Relaxed structures from a DFT study of a Si dangling bond (backed by two Si and one Ge, a model of the Pb1 centre) near the interface of SiO2 on Si0.75Ge0.25(001) strained to Si

They can include metastable forms and reference structures, such as a clean host or a free molecule. Learned potentials proposed many of the starting structures, and made any amorphous part.

A reaction's end (ClGe20H5O69Si113), relaxed in HSE06:
208
Lattice="10.8886 0 0 0 10.8886 0 0.5327 0.1803 30.2467" pbc="T T T"
O 2.821 8.203 0.172
O 8.323 2.723 0.274
Si 4.417 4.132 0.644
Si 1.663 7.109 0.606
Si 3.944 9.324 0.639
Si 1.289 1.288 0.718
Si 7.252 1.574 0.778
Si 7.464 7.392 0.783
Si 9.157 9.119 0.76
Si 9.437 3.792 0.855
Si 2.823 5.429 1.854
Si 2.825 0.041 1.977
Si 8.32 5.535 1.988
Si 0.101 8.209 1.977
Si 5.586 8.213 1.954
Si 5.682 2.778 2.062
Si 8.296 10.861 2.105
Si 0.05 2.616 2.181
Si 4.21 1.413 3.326
Si 1.505 4.081 3.316
Si 4.205 6.789 3.266
Si 1.472 9.56 3.349
Si 6.996 4.16 3.406
Si 9.701 6.818 3.384
Si 6.854 9.563 3.412
Si 9.614 1.292 3.525
Si 2.874 2.771 4.708
Ge 5.529 5.457 4.748
Si 2.87 8.182 4.657
Si 8.296 8.2 4.71
Ge 5.504 0.034 4.788
Si 8.31 2.769 4.782
Ge 0.141 5.418 4.759
Ge 0.123 10.829 4.841
Ge 1.517 1.407 6.148
Ge 1.531 6.845 6.13
Ge 6.939 6.853 6.144
Si 4.149 9.512 6.14
Ge 6.924 1.423 6.175
Si 4.183 4.088 6.156
Si 9.659 4.072 6.18
Si 9.603 9.49 6.19
Si 5.539 2.77 7.546
Si 8.297 5.443 7.517
Si 2.861 5.456 7.538
Si 5.535 8.207 7.524
Si 10.995 8.165 7.526
Si 2.84 10.884 7.53
Si 8.284 10.897 7.542
Si 11.008 2.733 7.552
Si 4.178 1.394 8.868
Si 9.627 1.382 8.908
Si 1.503 4.077 8.885
Si 6.939 4.097 8.89
Si 4.193 6.843 8.901
Si 9.637 6.81 8.876
Si 1.468 9.525 8.879
Si 6.905 9.549 8.888
Si 8.279 8.18 10.215
Si 2.871 2.751 10.261
Si 8.287 2.759 10.277
Ge 10.986 5.413 10.253
Ge 5.56 5.452 10.28
Si 2.837 8.211 10.264
Ge 5.518 10.923 10.268
Ge 10.979 10.865 10.285
Si 9.576 9.488 11.646
Ge 1.515 1.381 11.662
Ge 6.89 1.431 11.698
Si 4.207 4.079 11.683
Si 9.63 4.084 11.688
Ge 1.495 6.797 11.654
Ge 6.954 6.85 11.689
Si 4.149 9.577 11.671
Si 11.016 2.738 13.015
Si 2.895 5.446 13.049
Si 10.905 8.092 12.987
Si 5.536 8.252 12.995
Si 8.223 10.851 12.999
Si 5.528 2.795 13.147
Si 8.304 5.445 13.085
Si 2.835 10.908 13.113
Si 9.605 1.339 14.263
Si 1.385 9.427 14.273
Si 1.53 4.062 14.369
Si 4.232 6.904 14.361
Si 6.863 9.548 14.421
Si 4.17 1.423 14.523
Si 6.944 4.163 14.5
Si 9.606 6.807 14.494
Si 10.881 10.752 15.549
Si 8.336 2.686 15.712
Si 2.762 8.173 15.683
Ge 11.058 5.398 15.784
Ge 5.721 5.759 15.838
Si 8.241 8.24 15.806
Si 3.009 2.98 15.88
Ge 5.542 10.923 15.894
O 1.147 0.75 16.305
Si 10.159 3.521 16.928
Si 7.253 1.187 17.135
Si 4.144 4.608 17.056
Si 1.76 6.582 17.09
Si 3.898 9.636 17.085
Si 9.392 9.801 17.069
Si 0.879 1.895 17.414
O 2.347 2.582 17.38
Ge 6.854 7.232 17.462
O 2.966 5.611 17.617
O 8.341 10.946 17.615
H 2.979 10.565 17.788
O 4.893 3.932 18.327
O 6.759 2.056 18.419
O 1.026 7.224 18.385
O 10.04 9.093 18.395
Si 5.269 8.589 18.601
O 0.447 1.16 18.785
Cl 10.105 3.897 18.973
O 7.38 4.585 19.035
Si 6.235 3.442 19.069
O 9.441 6.616 19.104
Si 10.587 7.753 19.129
Si 7.908 6.104 19.337
O 5.899 9.86 19.439
O 4.713 7.548 19.752
Si 10.989 1.177 20.363
O 5.836 3.15 20.59
O 11.024 8.124 20.636
O 9.392 1.106 20.698
O 7.727 6.315 20.95
O 4.699 0.803 21.029
O 0.737 2.484 21.023
Si 5.652 10.399 20.95
O 0.753 10.708 20.971
O 3.293 2.965 21.293
Si 4.545 7.671 21.364
Si 4.755 2.354 21.48
O 7.083 10.826 21.536
Si 10.961 9.399 21.625
O 1.593 4.91 21.706
O 3.034 7.231 21.73
Si 8.628 0.222 21.832
O 4.913 9.203 21.767
Si 1.822 3.295 21.876
O 9.395 9.692 21.922
O 5.529 6.698 22.184
Si 7.021 6.129 22.399
Si 2.345 6.041 22.582
O 6.995 4.58 22.882
O 5.281 2.521 23
O 0.829 9.101 23.008
O 8.725 0.978 23.248
O 1.61 2.787 23.389
O 3.513 5.246 23.369
O 7.723 6.984 23.585
O 1.37 6.657 23.705
Si 6.24 3.513 23.845
H 2.026 3.252 24.119
Si 0.686 8.03 24.201
O 10.038 7.722 24.493
Si 8.121 1.224 24.715
O 7.256 2.589 24.688
O 5.356 4.343 24.917
Si 3.954 5.126 24.905
Si 8.588 7.229 24.93
O 7.215 10.829 25.16
O 1.363 8.606 25.529
O 2.767 4.246 25.581
O 4.102 6.585 25.564
O 9.372 1.45 25.713
O 8.708 5.831 25.754
O 7.973 8.392 25.885
O 5.462 8.85 25.967
H 2.823 10.599 26.078
Si 6.905 9.581 26.155
O 0.78 2.717 26.409
Si 4.571 7.677 26.661
Si 2.15 9.436 26.667
Si 10.175 2.247 26.857
Si 2.053 3.591 26.872
O 9.361 3.615 27.197
Si 8.977 5.194 27.217
O 3.266 8.409 27.282
O 3.138 2.639 27.588
O 5.313 4.169 27.672
O 6.938 10.207 27.657
O 5.422 6.85 27.775
O 1.102 9.959 27.786
O 1.645 4.79 27.86
O 10.199 6.029 27.908
O 5.381 1.465 27.998
O 10.354 1.189 28.079
O 7.623 5.372 28.075
Si 4.585 2.842 28.267
Si 6.041 5.463 28.344
Si 6.166 0.248 28.734
Si 0.58 5.549 28.8
Si 11.032 10.782 28.794
O 9.931 9.769 29.43
O 1.375 6.754 29.526
H 7.721 7.332 29.596
O 5.121 10.208 29.552
O 7.228 0.949 29.72
O 4.424 3.149 29.849
O 10.896 4.496 29.87
O 5.78 5.385 29.948
H 2.379 2.424 30.007
O 0.973 0.379 30.087
